Relaxed structures: Fm-3m NbN(100) on I41/amd WB(001)

1 cell of NbN(100) on 1 of WB(001), with [01-1] along [010]; the film is strained by +0.3% and +0.3% in the plane and +0.2% along its normal. The learned potential PET-MAD placed the film on the substrate, for up to three pairs of terminations. DFT then relaxed up to 6 Å on each side of the interface, with the rest of the substrate held and the rest of the film rigid, and the same atoms of each slab alone.

The interface (6 B, 6 N, 6 Nb and 6 W atoms), relaxed in r2SCAN+rVV10:
24
Lattice="3.1234 0 0 0 3.1234 0 0 0 38.4" pbc="T T F"
B 1.561 3.122 6.812
W 3.123 1.559 7.298
W 1.561 3.121 9.117
B 3.121 1.56 9.75
B 1.561 1.56 10.836
W 3.121 3.122 11.533
W 1.559 1.56 13.312
B 3.121 3.122 14.008
B 3.121 1.561 15.052
W 1.559 3.122 15.754
W 3.121 1.561 17.534
B 1.56 3.123 18.141
Nb 3.121 3.121 20.02
N 1.56 1.562 20.585
N 3.121 0.001 22.495
Nb 1.56 1.565 22.649
Nb 3.121 3.111 24.75
N 1.559 1.552 24.902
Nb 1.561 1.56 27.023
N 3.122 3.122 27.023
N 1.562 1.563 29.186
Nb 0 0 29.37
Nb 1.566 1.561 31.291
N 0.007 0.001 31.565

The strained slab of Fm-3m NbN(100) alone (6 N and 6 Nb atoms), relaxed in r2SCAN+rVV10:
12
Lattice="3.1234 0 0 0 3.1234 0 0 0 25.6" pbc="T T F"
N 1.631 1.936 7.08
Nb 0.073 0.379 7.431
Nb 1.6 1.827 9.385
N 0.038 0.264 9.552
N 1.639 1.939 11.601
Nb 0.081 0.421 11.854
Nb 1.558 1.534 13.899
N 3.119 3.096 13.899
N 1.559 1.537 16.062
Nb 3.12 3.098 16.246
Nb 1.563 1.535 18.168
N 0.004 3.098 18.442
